Relaxed structures from a DFT study of As substituting for Si at the coincidence interface of tetragonal MoSi2(110) with Ti-terminated TiN(111)

They can include metastable forms and reference structures, such as a clean host or a free molecule. Learned potentials proposed many of the starting structures, and made any amorphous part.

A periodic cell (AsMo27Si53), relaxed in r2SCAN:
81
Lattice="9.6053 0 0 0 9.6053 0 4.8027 4.8027 11.7272" pbc="T T T"
Mo 3.199 0.002 0.004
Mo 6.403 0.001 0.004
Mo 9.604 3.202 0.004
Mo 9.604 6.406 0.004
Si 1.637 1.641 1.267
Si 4.801 1.606 1.286
Si 7.964 1.641 1.267
Si 1.602 4.804 1.286
Si 4.801 4.804 1.287
Si 7.999 4.804 1.286
Si 1.638 7.968 1.267
Si 4.801 8.003 1.286
Si 7.964 7.968 1.267
Si 3.205 3.208 2.626
Si 6.397 3.208 2.626
Si 9.604 3.219 2.624
Si 3.205 6.4 2.626
Si 6.397 6.4 2.626
Si 9.604 6.389 2.624
Si 3.216 9.607 2.624
Si 6.386 9.607 2.624
As 9.604 9.607 2.623
Mo 4.801 1.605 3.912
Mo 8.004 1.601 3.909
Mo 11.203 1.601 3.908
Mo 1.602 4.804 3.912
Mo 4.801 4.804 3.912
Mo 8 4.804 3.912
Mo 4.801 8.004 3.912
Mo 8.004 8.007 3.908
Mo 11.203 8.007 3.909
Si 3.204 3.207 5.203
Si 6.399 3.207 5.204
Si 9.604 3.206 5.199
Si 3.204 6.401 5.203
Si 6.398 6.402 5.203
Si 9.604 6.403 5.199
Si 3.203 9.607 5.199
Si 6.399 9.607 5.199
Si 9.604 9.607 5.259
Si 4.801 4.804 6.534
Si 8.002 4.804 6.533
Si 11.206 4.804 6.533
Si 4.801 8.005 6.533
Si 7.998 8 6.535
Si 11.21 8.001 6.535
Si 4.801 11.209 6.533
Si 7.998 11.213 6.535
Si 11.21 11.213 6.535
Mo 6.402 3.204 7.82
Mo 9.604 3.204 7.818
Mo 12.806 3.203 7.82
Mo 6.402 6.404 7.82
Mo 9.604 6.404 7.818
Mo 12.806 6.404 7.82
Mo 3.201 9.607 7.818
Mo 6.401 9.607 7.818
Mo 9.604 9.607 7.824
Si 4.801 4.804 9.109
Si 8.004 4.804 9.106
Si 11.204 4.804 9.106
Si 4.801 8.007 9.106
Si 8.002 8.005 9.106
Si 11.205 8.005 9.106
Si 4.801 11.207 9.106
Si 8.002 11.208 9.106
Si 11.205 11.208 9.106
Si 6.399 6.402 10.436
Si 9.604 6.406 10.436
Si 12.808 6.402 10.436
Si 6.403 9.607 10.436
Si 9.604 9.606 10.434
Si 12.804 9.607 10.436
Si 6.4 12.811 10.436
Si 9.604 12.807 10.436
Si 12.808 12.811 10.436
Mo 4.801 4.804 11.721
Mo 8.006 8.009 11.725
Mo 11.201 8.01 11.725
Mo 8.006 11.204 11.724
Mo 11.201 11.204 11.724

A periodic cell (AsMo24N27Si47Ti36), relaxed in r2SCAN with the first 30 atoms held:
135
Lattice="9.0347 0 0 4.4959 7.8367 0 1.122 0.6498 23.1592" pbc="T T T"
N 4.575 0.824 18.735
N 7.619 0.826 18.731
N 10.599 6.022 18.735
N 1.582 0.815 18.808
N 3.077 3.427 18.798
N 6.093 3.426 18.796
N 9.101 3.43 18.808
N 4.576 6.045 18.796
N 7.597 6.046 18.795
Ti 10.593 7.781 19.708
Ti 4.598 2.538 19.904
Ti 7.581 2.529 19.942
Ti 9.111 5.201 19.949
Ti 12.098 5.189 19.904
Ti 7.618 7.779 19.949
Ti 13.574 7.781 19.942
Ti 10.602 2.553 20.034
Ti 6.102 5.18 20.008
Si 3.794 1.314 22.154
Si 8.425 1.292 22.162
Si 6.063 2.586 22.18
Si 10.635 5.101 22.154
Si 12.868 6.437 22.18
Si 8.304 6.455 22.191
Mo 10.596 7.782 22.228
Mo 3.839 3.869 22.322
Mo 8.341 3.868 22.303
Mo 6.079 7.775 22.303
Si 10.629 2.568 22.502
Si 6.068 5.16 22.481
Mo 3.844 1.25 1.342
Si 6.101 2.562 1.346
Si 8.346 3.868 1.343
Mo 10.603 5.179 1.341
Si 3.83 6.484 1.345
Si 8.357 6.487 1.296
Si 6.08 7.782 1.344
Si 10.589 7.78 1.29
Mo 8.343 1.247 1.383
Si 1.606 2.577 1.414
Si 3.813 3.856 1.407
Mo 6.105 5.183 1.381
Si 2.73 0.606 3.613
Si 7.23 0.604 3.62
Si 4.956 1.896 3.611
Si 9.468 1.9 3.626
Mo 2.707 3.217 3.631
Mo 7.222 3.215 3.626
Si 4.982 4.534 3.635
Si 9.487 4.535 3.608
Si 7.208 5.824 3.629
Si 11.714 5.825 3.61
Mo 4.953 7.135 3.627
Mo 9.468 7.133 3.613
Mo 3.839 1.259 5.885
Mo 8.354 1.256 5.878
Si 6.106 2.578 5.892
Si 10.627 2.574 5.876
Si 3.831 3.868 5.88
Si 8.33 3.868 5.89
Mo 6.088 5.178 5.897
Mo 10.603 5.174 5.878
Si 8.348 6.486 5.872
Si 12.881 6.487 5.886
Si 6.07 7.775 5.89
Si 10.574 7.777 5.867
Si 7.243 0.62 8.099
Si 9.456 1.895 8.088
Mo 2.717 3.229 8.126
Si 11.711 5.815 8.11
Mo 9.456 7.124 8.129
Si 2.716 0.604 8.158
Si 4.961 1.912 8.155
Mo 7.219 3.226 8.171
Si 4.972 4.524 8.209
Si 9.471 4.53 8.163
Si 7.199 5.824 8.21
Mo 4.952 7.13 8.17
Si 10.576 2.574 10.164
Si 10.566 7.842 10.2
Mo 8.345 1.255 10.335
Mo 3.845 1.256 10.359
Mo 6.085 5.179 10.438
Mo 10.6 5.184 10.363
Si 6.126 2.553 10.498
Si 3.748 3.774 10.524
Si 8.395 3.813 10.525
Si 8.373 6.497 10.489
Si 6.096 7.911 10.527
As 12.85 6.53 10.556
Ti 10.63 2.561 12.634
Ti 4.61 2.589 12.747
Ti 9.072 5.172 12.731
Ti 12.143 5.167 12.742
Ti 7.573 7.754 12.739
Ti 10.563 7.78 12.68
Ti 7.593 2.579 12.771
Ti 13.63 7.766 12.781
Ti 6.098 5.169 12.968
N 3.088 1.687 13.871
N 6.099 1.691 13.887
N 9.114 1.69 13.876
N 4.572 4.291 13.947
N 7.617 4.29 13.939
N 10.608 4.302 13.868
N 6.087 6.93 13.943
N 9.087 6.906 13.89
N 12.103 6.913 13.882
Ti 4.599 0.818 15.049
Ti 10.604 6.047 15.049
Ti 1.58 0.815 15.101
Ti 7.596 0.814 15.063
Ti 3.082 3.431 15.09
Ti 6.09 3.413 15.136
Ti 9.105 3.427 15.099
Ti 4.566 6.044 15.134
Ti 7.609 6.051 15.135
N 4.571 2.559 16.338
N 7.62 2.559 16.34
N 10.613 2.558 16.34
N 9.108 5.155 16.339
N 12.101 5.155 16.337
N 7.577 7.797 16.34
N 10.594 7.781 16.299
N 13.62 7.798 16.34
N 6.091 5.173 16.381
Ti 6.101 1.703 17.543
Ti 9.077 6.902 17.544
Ti 12.122 6.908 17.541
Ti 3.086 1.689 17.58
Ti 9.106 1.687 17.589
Ti 4.593 4.305 17.62
Ti 7.589 4.299 17.633
Ti 10.608 4.301 17.579
Ti 6.08 6.908 17.635

A periodic cell (AsMo24N27Si47Ti36), relaxed in r2SCAN with the first 30 atoms held:
135
Lattice="9.0347 0 0 4.4959 7.8367 0 1.122 0.6498 23.1592" pbc="T T T"
N 4.575 0.824 18.735
N 7.619 0.826 18.731
N 10.599 6.022 18.735
N 1.582 0.815 18.808
N 3.077 3.427 18.798
N 6.093 3.426 18.796
N 9.101 3.43 18.808
N 4.576 6.045 18.796
N 7.597 6.046 18.795
Ti 10.593 7.781 19.708
Ti 4.598 2.538 19.904
Ti 7.581 2.529 19.942
Ti 9.111 5.201 19.949
Ti 12.098 5.189 19.904
Ti 7.618 7.779 19.949
Ti 13.574 7.781 19.942
Ti 10.602 2.553 20.034
Ti 6.102 5.18 20.008
Si 3.794 1.314 22.154
Si 8.425 1.292 22.162
Si 6.063 2.586 22.18
Si 10.635 5.101 22.154
Si 12.868 6.437 22.18
Si 8.304 6.455 22.191
Mo 10.596 7.782 22.228
Mo 3.839 3.869 22.322
Mo 8.341 3.868 22.303
Mo 6.079 7.775 22.303
Si 10.629 2.568 22.502
Si 6.068 5.16 22.481
Mo 3.846 1.249 1.342
Si 6.102 2.561 1.345
Si 8.348 3.868 1.344
Mo 10.604 5.178 1.342
Si 3.831 6.482 1.345
Si 8.358 6.486 1.297
Si 6.082 7.78 1.344
Si 10.59 7.779 1.289
Mo 8.345 1.246 1.382
Si 1.607 2.576 1.413
Si 3.814 3.855 1.407
Mo 6.106 5.182 1.38
Si 2.733 0.603 3.611
Si 7.233 0.602 3.62
Si 4.959 1.893 3.611
Si 9.471 1.898 3.623
Mo 2.71 3.215 3.631
Mo 7.225 3.213 3.625
Si 4.984 4.532 3.634
Si 9.491 4.534 3.611
Si 7.211 5.822 3.629
Si 11.717 5.823 3.611
Mo 4.955 7.132 3.625
Mo 9.471 7.131 3.614
Mo 3.842 1.252 5.884
Mo 8.361 1.255 5.871
Si 6.11 2.575 5.89
Si 10.632 2.57 5.877
Si 3.833 3.866 5.88
Si 8.335 3.864 5.887
Mo 6.092 5.174 5.897
Mo 10.606 5.174 5.883
Si 8.352 6.482 5.873
Si 12.881 6.483 5.89
Si 6.072 7.771 5.887
Si 10.576 7.771 5.867
Si 7.259 0.617 8.073
Si 4.959 1.917 8.147
Si 9.463 1.894 8.085
Mo 2.72 3.221 8.124
Si 11.738 5.812 8.148
Mo 9.464 7.127 8.148
Si 2.721 0.598 8.161
Mo 7.222 3.215 8.164
Si 4.971 4.525 8.21
Si 9.48 4.526 8.161
Si 7.202 5.817 8.198
Mo 4.956 7.129 8.164
Si 10.591 2.546 10.164
Mo 8.357 1.252 10.34
As 10.608 7.79 10.281
Mo 3.843 1.25 10.361
Mo 6.086 5.17 10.435
Mo 10.604 5.175 10.361
Si 6.122 2.6 10.489
Si 3.745 3.815 10.52
Si 8.411 3.792 10.53
Si 8.305 6.455 10.478
Si 12.91 6.48 10.489
Si 6.048 7.872 10.529
Ti 10.621 2.565 12.63
Ti 4.605 2.588 12.738
Ti 9.065 5.172 12.734
Ti 12.143 5.172 12.738
Ti 7.569 7.754 12.733
Ti 10.573 7.77 12.721
Ti 7.586 2.58 12.772
Ti 13.619 7.763 12.772
Ti 6.088 5.173 12.964
N 3.085 1.687 13.869
N 6.093 1.689 13.891
N 9.109 1.689 13.877
N 4.567 4.29 13.944
N 7.611 4.293 13.939
N 10.605 4.301 13.868
N 6.083 6.931 13.939
N 9.083 6.907 13.896
N 12.104 6.91 13.892
Ti 1.577 0.817 15.098
Ti 4.592 0.82 15.054
Ti 7.6 0.815 15.067
Ti 3.08 3.429 15.087
Ti 6.086 3.413 15.134
Ti 9.101 3.427 15.097
Ti 4.562 6.045 15.135
Ti 10.603 6.04 15.054
Ti 7.605 6.051 15.135
N 4.568 2.56 16.338
N 7.618 2.56 16.34
N 10.61 2.558 16.339
N 9.105 5.154 16.339
N 12.1 5.153 16.338
N 7.574 7.797 16.34
N 10.592 7.781 16.301
N 13.619 7.798 16.34
N 6.09 5.173 16.381
Ti 6.1 1.704 17.543
Ti 9.076 6.902 17.545
Ti 12.12 6.908 17.543
Ti 3.085 1.688 17.579
Ti 9.105 1.686 17.589
Ti 4.592 4.305 17.619
Ti 7.589 4.299 17.634
Ti 10.608 4.3 17.579
Ti 6.079 6.908 17.634

A periodic cell (AsMo24N27Si47Ti36), relaxed in r2SCAN with the first 30 atoms held:
135
Lattice="9.0347 0 0 4.4959 7.8367 0 1.122 0.6498 23.1592" pbc="T T T"
N 4.575 0.824 18.735
N 7.619 0.826 18.731
N 10.599 6.022 18.735
N 1.582 0.815 18.808
N 3.077 3.427 18.798
N 6.093 3.426 18.796
N 9.101 3.43 18.808
N 4.576 6.045 18.796
N 7.597 6.046 18.795
Ti 10.593 7.781 19.708
Ti 4.598 2.538 19.904
Ti 7.581 2.529 19.942
Ti 9.111 5.201 19.949
Ti 12.098 5.189 19.904
Ti 7.618 7.779 19.949
Ti 13.574 7.781 19.942
Ti 10.602 2.553 20.034
Ti 6.102 5.18 20.008
Si 3.794 1.314 22.154
Si 8.425 1.292 22.162
Si 6.063 2.586 22.18
Si 10.635 5.101 22.154
Si 12.868 6.437 22.18
Si 8.304 6.455 22.191
Mo 10.596 7.782 22.228
Mo 3.839 3.869 22.322
Mo 8.341 3.868 22.303
Mo 6.079 7.775 22.303
Si 10.629 2.568 22.502
Si 6.068 5.16 22.481
Mo 3.845 1.248 1.343
Si 6.101 2.561 1.345
Si 8.347 3.867 1.344
Mo 10.603 5.178 1.343
Si 3.831 6.482 1.345
Si 8.357 6.486 1.296
Si 6.081 7.78 1.344
Si 10.589 7.778 1.29
Mo 8.344 1.245 1.383
Si 1.606 2.575 1.414
Si 3.813 3.854 1.406
Mo 6.105 5.181 1.38
Si 2.731 0.602 3.613
Si 7.232 0.601 3.621
Si 4.957 1.892 3.611
Si 9.469 1.897 3.625
Mo 2.708 3.213 3.632
Mo 7.224 3.211 3.626
Si 4.981 4.53 3.631
Si 9.489 4.533 3.613
Si 7.209 5.821 3.629
Si 11.716 5.822 3.61
Mo 4.953 7.132 3.627
Mo 9.47 7.13 3.614
Mo 3.841 1.253 5.884
Mo 8.356 1.252 5.879
Si 6.106 2.573 5.891
Si 10.63 2.569 5.877
Si 3.831 3.864 5.882
Si 8.332 3.862 5.888
Mo 6.088 5.171 5.891
Mo 10.606 5.171 5.884
Si 8.354 6.483 5.869
Si 12.878 6.479 5.891
Si 6.069 7.77 5.888
Si 10.577 7.771 5.869
Si 7.254 0.613 8.091
Si 9.459 1.891 8.091
Mo 2.721 3.221 8.128
Mo 9.456 7.121 8.137
Si 2.715 0.603 8.154
Si 4.963 1.903 8.161
Mo 7.218 3.223 8.169
Si 4.966 4.521 8.215
Si 9.483 4.518 8.154
Si 7.187 5.807 8.151
Si 11.728 5.821 8.161
Mo 4.961 7.12 8.169
Si 10.602 2.552 10.169
Si 10.66 7.819 10.187
Mo 8.348 1.247 10.336
Mo 3.843 1.246 10.362
Mo 6.073 5.161 10.437
Mo 10.601 5.177 10.362
Si 6.118 2.539 10.501
Si 8.406 3.749 10.529
Si 3.76 3.823 10.517
As 8.369 6.492 10.549
Si 12.856 6.507 10.501
Si 6.008 7.888 10.528
Ti 10.619 2.564 12.638
Ti 4.606 2.589 12.736
Ti 9.072 5.165 12.746
Ti 12.145 5.172 12.736
Ti 7.566 7.764 12.745
Ti 10.595 7.783 12.673
Ti 7.586 2.58 12.778
Ti 13.619 7.763 12.779
Ti 6.087 5.173 12.964
N 3.087 1.689 13.87
N 6.094 1.692 13.887
N 9.111 1.69 13.88
N 4.567 4.291 13.944
N 7.611 4.293 13.942
N 10.608 4.303 13.869
N 6.083 6.932 13.942
N 9.093 6.912 13.885
N 12.107 6.909 13.888
Ti 1.579 0.816 15.102
Ti 4.601 0.821 15.05
Ti 7.597 0.813 15.062
Ti 3.079 3.429 15.09
Ti 6.089 3.415 15.135
Ti 9.102 3.429 15.101
Ti 4.565 6.047 15.136
Ti 10.608 6.047 15.05
Ti 7.606 6.051 15.134
N 4.57 2.56 16.337
N 7.618 2.559 16.341
N 10.612 2.559 16.34
N 9.107 5.156 16.339
N 12.101 5.155 16.338
N 7.576 7.798 16.339
N 10.593 7.781 16.299
N 13.618 7.799 16.341
N 6.092 5.174 16.38
Ti 6.1 1.704 17.543
Ti 9.076 6.902 17.543
Ti 12.12 6.909 17.543
Ti 3.086 1.689 17.58
Ti 9.106 1.687 17.59
Ti 4.592 4.305 17.618
Ti 7.589 4.3 17.635
Ti 10.609 4.301 17.58
Ti 6.079 6.908 17.635

A periodic cell (AsMo24N27Si47Ti36), relaxed in r2SCAN with the first 30 atoms held:
135
Lattice="9.0347 0 0 4.4959 7.8367 0 1.122 0.6498 23.1592" pbc="T T T"
N 4.575 0.824 18.735
N 7.619 0.826 18.731
N 10.599 6.022 18.735
N 1.582 0.815 18.808
N 3.077 3.427 18.798
N 6.093 3.426 18.796
N 9.101 3.43 18.808
N 4.576 6.045 18.796
N 7.597 6.046 18.795
Ti 10.593 7.781 19.708
Ti 4.598 2.538 19.904
Ti 7.581 2.529 19.942
Ti 9.111 5.201 19.949
Ti 12.098 5.189 19.904
Ti 7.618 7.779 19.949
Ti 13.574 7.781 19.942
Ti 10.602 2.553 20.034
Ti 6.102 5.18 20.008
Si 3.794 1.314 22.154
Si 8.425 1.292 22.162
Si 6.063 2.586 22.18
Si 10.635 5.101 22.154
Si 12.868 6.437 22.18
Si 8.304 6.455 22.191
Mo 10.596 7.782 22.228
Mo 3.839 3.869 22.322
Mo 8.341 3.868 22.303
Mo 6.079 7.775 22.303
Si 10.629 2.568 22.502
Si 6.068 5.16 22.481
Mo 3.845 1.249 1.342
Si 6.102 2.562 1.345
Si 8.347 3.868 1.344
Mo 10.604 5.178 1.342
Si 3.831 6.483 1.345
Si 8.357 6.486 1.296
Si 6.081 7.781 1.344
Si 10.59 7.779 1.29
Mo 8.344 1.246 1.383
Si 1.606 2.576 1.414
Si 3.813 3.855 1.407
Mo 6.106 5.182 1.381
Si 2.732 0.604 3.612
Si 7.232 0.602 3.62
Si 4.959 1.894 3.606
Si 9.469 1.898 3.626
Mo 2.709 3.215 3.631
Mo 7.224 3.213 3.626
Si 4.983 4.532 3.635
Si 9.489 4.534 3.612
Si 7.209 5.822 3.629
Si 11.716 5.823 3.611
Mo 4.953 7.133 3.627
Mo 9.47 7.131 3.613
Mo 3.842 1.256 5.878
Mo 8.356 1.253 5.878
Si 6.107 2.575 5.892
Si 10.629 2.572 5.876
Si 3.833 3.866 5.881
Si 8.331 3.864 5.89
Mo 6.09 5.174 5.897
Mo 10.606 5.172 5.884
Si 8.352 6.482 5.871
Si 12.878 6.481 5.892
Si 6.067 7.769 5.883
Si 10.578 7.774 5.865
Si 2.735 0.608 8.109
Si 7.251 0.613 8.097
Si 9.457 1.897 8.091
Mo 2.721 3.217 8.127
Mo 9.454 7.125 8.128
Si 4.965 1.912 8.162
Mo 7.217 3.219 8.171
Si 4.97 4.527 8.215
Si 9.477 4.524 8.155
Si 7.204 5.813 8.204
Si 11.728 5.821 8.155
Mo 4.957 7.126 8.169
Si 10.577 2.612 10.175
Si 10.606 7.811 10.189
Mo 8.348 1.25 10.336
Mo 3.845 1.25 10.362
Mo 6.082 5.171 10.44
Mo 10.6 5.177 10.359
Si 6.117 2.528 10.501
Si 3.768 3.822 10.518
Si 8.374 3.809 10.524
Si 8.428 6.477 10.489
Si 12.782 6.496 10.492
As 6.042 7.854 10.583
Ti 10.623 2.58 12.65
Ti 4.605 2.583 12.738
Ti 9.066 5.172 12.741
Ti 12.148 5.173 12.742
Ti 7.583 7.755 12.739
Ti 10.58 7.771 12.665
Ti 7.588 2.575 12.773
Ti 13.61 7.759 12.782
Ti 6.09 5.163 12.969
N 3.086 1.687 13.872
N 6.095 1.689 13.885
N 9.113 1.69 13.879
N 4.568 4.288 13.947
N 7.613 4.288 13.943
N 10.607 4.303 13.868
N 6.085 6.931 13.931
N 9.091 6.907 13.89
N 12.103 6.908 13.89
Ti 4.6 0.817 15.047
Ti 10.605 6.044 15.048
Ti 1.579 0.814 15.101
Ti 7.596 0.813 15.06
Ti 3.082 3.431 15.092
Ti 6.088 3.414 15.134
Ti 9.101 3.427 15.102
Ti 4.567 6.045 15.136
Ti 7.604 6.05 15.135
N 4.57 2.558 16.338
N 7.618 2.558 16.341
N 10.611 2.558 16.341
N 9.107 5.156 16.339
N 12.101 5.155 16.338
N 7.576 7.797 16.338
N 10.593 7.78 16.299
N 13.619 7.799 16.34
N 6.091 5.173 16.381
Ti 6.1 1.705 17.543
Ti 9.076 6.902 17.543
Ti 12.121 6.908 17.541
Ti 3.085 1.688 17.58
Ti 9.106 1.686 17.59
Ti 4.592 4.305 17.618
Ti 7.589 4.3 17.633
Ti 10.608 4.3 17.581
Ti 6.079 6.907 17.635

A periodic cell (AsMo24N27Si47Ti36), relaxed in r2SCAN with the first 30 atoms held:
135
Lattice="9.0347 0 0 4.4959 7.8367 0 1.122 0.6498 23.1592" pbc="T T T"
N 4.575 0.824 18.735
N 7.619 0.826 18.731
N 10.599 6.022 18.735
N 1.582 0.815 18.808
N 3.077 3.427 18.798
N 6.093 3.426 18.796
N 9.101 3.43 18.808
N 4.576 6.045 18.796
N 7.597 6.046 18.795
Ti 10.593 7.781 19.708
Ti 4.598 2.538 19.904
Ti 7.581 2.529 19.942
Ti 9.111 5.201 19.949
Ti 12.098 5.189 19.904
Ti 7.618 7.779 19.949
Ti 13.574 7.781 19.942
Ti 10.602 2.553 20.034
Ti 6.102 5.18 20.008
Si 3.794 1.314 22.154
Si 8.425 1.292 22.162
Si 6.063 2.586 22.18
Si 10.635 5.101 22.154
Si 12.868 6.437 22.18
Si 8.304 6.455 22.191
Mo 10.596 7.782 22.228
Mo 3.839 3.869 22.322
Mo 8.341 3.868 22.303
Mo 6.079 7.775 22.303
Si 10.629 2.568 22.502
Si 6.068 5.16 22.481
Mo 3.845 1.249 1.343
Si 6.102 2.561 1.345
Si 8.348 3.867 1.344
Mo 10.604 5.178 1.343
Si 3.831 6.482 1.345
Si 8.358 6.486 1.296
Si 6.081 7.781 1.344
Si 10.59 7.779 1.29
Mo 8.345 1.246 1.383
Si 1.607 2.576 1.414
Si 3.814 3.854 1.406
Mo 6.106 5.182 1.38
Si 2.733 0.603 3.612
Si 7.233 0.601 3.619
Si 4.958 1.893 3.611
Si 9.47 1.897 3.626
Mo 2.709 3.214 3.632
Mo 7.226 3.212 3.626
Si 4.984 4.532 3.635
Si 9.491 4.534 3.612
Si 7.212 5.822 3.624
Si 11.717 5.823 3.611
Mo 4.955 7.133 3.626
Mo 9.472 7.131 3.614
Mo 3.841 1.255 5.884
Mo 8.357 1.252 5.878
Si 6.11 2.573 5.89
Si 10.632 2.57 5.879
Si 3.83 3.863 5.878
Si 8.335 3.865 5.889
Mo 6.093 5.174 5.892
Mo 10.608 5.171 5.884
Si 8.353 6.483 5.873
Si 12.88 6.482 5.89
Si 6.073 7.77 5.889
Si 10.578 7.771 5.868
Si 7.251 0.611 8.099
Si 9.456 1.889 8.081
Mo 2.721 3.221 8.135
Mo 9.456 7.121 8.132
Si 2.719 0.601 8.162
Si 4.966 1.901 8.153
Mo 7.217 3.222 8.168
Si 4.99 4.535 8.155
Si 9.482 4.523 8.162
Si 7.209 5.82 8.21
Si 11.728 5.825 8.154
Mo 4.96 7.119 8.168
Si 10.546 2.52 10.162
Si 10.609 7.789 10.193
Mo 8.352 1.249 10.336
Mo 3.848 1.249 10.361
Mo 6.099 5.176 10.438
Mo 10.606 5.179 10.362
Si 6.168 2.495 10.499
Si 8.388 3.814 10.527
Si 8.38 6.499 10.488
Si 12.842 6.572 10.5
Si 6.056 7.84 10.527
As 3.769 3.828 10.576
Ti 10.608 2.558 12.643
Ti 4.612 2.577 12.75
Ti 9.069 5.176 12.733
Ti 7.575 7.756 12.732
Ti 10.578 7.773 12.668
Ti 7.587 2.582 12.777
Ti 12.137 5.182 12.75
Ti 13.622 7.763 12.778
Ti 6.095 5.177 12.966
N 3.084 1.686 13.871
N 6.098 1.688 13.89
N 9.11 1.69 13.876
N 4.567 4.291 13.938
N 7.614 4.294 13.942
N 10.604 4.301 13.87
N 6.086 6.933 13.942
N 9.086 6.908 13.887
N 12.106 6.914 13.891
Ti 4.598 0.816 15.047
Ti 10.603 6.047 15.047
Ti 1.579 0.816 15.101
Ti 7.597 0.814 15.061
Ti 3.081 3.43 15.091
Ti 6.086 3.417 15.136
Ti 9.101 3.429 15.1
Ti 4.565 6.043 15.136
Ti 7.605 6.051 15.134
N 4.569 2.559 16.337
N 7.617 2.559 16.34
N 10.611 2.559 16.34
N 9.107 5.157 16.339
N 12.1 5.154 16.337
N 7.577 7.797 16.34
N 10.593 7.781 16.299
N 13.618 7.799 16.34
N 6.091 5.173 16.381
Ti 6.1 1.704 17.542
Ti 9.076 6.902 17.544
Ti 12.121 6.908 17.542
Ti 3.085 1.689 17.58
Ti 9.106 1.687 17.59
Ti 4.592 4.305 17.619
Ti 7.589 4.3 17.633
Ti 10.609 4.3 17.58
Ti 6.079 6.907 17.634

A periodic cell (AsMo24N27Si47Ti36), relaxed in r2SCAN with the first 30 atoms held:
135
Lattice="9.0347 0 0 4.4959 7.8367 0 1.122 0.6498 23.1592" pbc="T T T"
N 4.575 0.824 18.735
N 7.619 0.826 18.731
N 10.599 6.022 18.735
N 1.582 0.815 18.808
N 3.077 3.427 18.798
N 6.093 3.426 18.796
N 9.101 3.43 18.808
N 4.576 6.045 18.796
N 7.597 6.046 18.795
Ti 10.593 7.781 19.708
Ti 4.598 2.538 19.904
Ti 7.581 2.529 19.942
Ti 9.111 5.201 19.949
Ti 12.098 5.189 19.904
Ti 7.618 7.779 19.949
Ti 13.574 7.781 19.942
Ti 10.602 2.553 20.034
Ti 6.102 5.18 20.008
Si 3.794 1.314 22.154
Si 8.425 1.292 22.162
Si 6.063 2.586 22.18
Si 10.635 5.101 22.154
Si 12.868 6.437 22.18
Si 8.304 6.455 22.191
Mo 10.596 7.782 22.228
Mo 3.839 3.869 22.322
Mo 8.341 3.868 22.303
Mo 6.079 7.775 22.303
Si 10.629 2.568 22.502
Si 6.068 5.16 22.481
Mo 3.843 1.248 1.342
Si 6.101 2.561 1.345
Si 8.346 3.867 1.344
Mo 10.603 5.178 1.342
Si 3.83 6.482 1.345
Si 8.356 6.486 1.296
Si 6.08 7.78 1.344
Si 10.588 7.779 1.289
Mo 8.343 1.245 1.382
Si 1.605 2.576 1.414
Si 3.812 3.854 1.406
Mo 6.104 5.182 1.38
Si 2.729 0.603 3.612
Si 7.229 0.601 3.617
Si 4.955 1.893 3.609
Si 9.467 1.897 3.625
Mo 2.706 3.214 3.632
Mo 7.221 3.213 3.625
Si 4.981 4.532 3.635
Si 9.487 4.533 3.612
Si 7.207 5.821 3.627
Si 11.714 5.823 3.609
Mo 4.952 7.132 3.625
Mo 9.467 7.13 3.613
Mo 3.836 1.257 5.883
Mo 8.349 1.25 5.871
Si 6.103 2.572 5.887
Si 10.629 2.57 5.877
Si 3.83 3.865 5.881
Si 8.328 3.862 5.887
Mo 6.087 5.173 5.896
Mo 10.605 5.168 5.883
Si 8.348 6.482 5.869
Si 12.874 6.481 5.888
Si 6.065 7.769 5.887
Si 10.573 7.771 5.866
Si 2.72 0.588 8.146
Si 7.244 0.61 8.094
Si 9.447 1.887 8.068
Mo 2.708 3.216 8.146
Si 9.469 4.533 8.146
Mo 9.453 7.122 8.126
Si 4.958 1.906 8.159
Mo 7.218 3.215 8.164
Si 4.969 4.526 8.2
Si 7.201 5.818 8.202
Si 11.726 5.819 8.16
Mo 4.952 7.128 8.164
Si 10.613 7.795 10.188
Mo 8.339 1.244 10.341
As 10.598 2.552 10.261
Mo 3.845 1.247 10.361
Mo 6.084 5.171 10.434
Mo 10.601 5.18 10.361
Si 6.123 2.509 10.503
Si 8.322 3.845 10.504
Si 3.843 3.872 10.495
Si 8.391 6.507 10.489
Si 12.828 6.53 10.504
Si 6.048 7.771 10.504
Ti 4.609 2.592 12.738
Ti 10.628 2.569 12.693
Ti 9.07 5.175 12.734
Ti 12.148 5.174 12.738
Ti 7.573 7.759 12.734
Ti 10.582 7.775 12.663
Ti 7.59 2.583 12.771
Ti 13.624 7.766 12.772
Ti 6.092 5.176 12.963
N 3.09 1.688 13.879
N 6.097 1.692 13.883
N 9.115 1.693 13.886
N 4.572 4.294 13.946
N 7.613 4.296 13.941
N 10.608 4.306 13.878
N 6.087 6.932 13.941
N 9.088 6.91 13.883
N 12.109 6.913 13.884
Ti 4.6 0.819 15.045
Ti 10.606 6.047 15.045
Ti 1.58 0.813 15.106
Ti 7.598 0.815 15.059
Ti 3.087 3.435 15.096
Ti 6.09 3.417 15.133
Ti 9.099 3.432 15.105
Ti 4.566 6.047 15.134
Ti 7.607 6.052 15.133
N 4.573 2.56 16.338
N 7.617 2.56 16.341
N 10.612 2.56 16.344
N 9.107 5.159 16.34
N 12.102 5.158 16.338
N 7.578 7.798 16.34
N 10.594 7.782 16.297
N 13.618 7.799 16.341
N 6.092 5.174 16.38
Ti 6.101 1.705 17.542
Ti 9.077 6.903 17.543
Ti 12.121 6.909 17.542
Ti 3.087 1.689 17.581
Ti 9.106 1.687 17.59
Ti 4.593 4.306 17.62
Ti 7.589 4.301 17.634
Ti 10.609 4.302 17.581
Ti 6.08 6.908 17.635
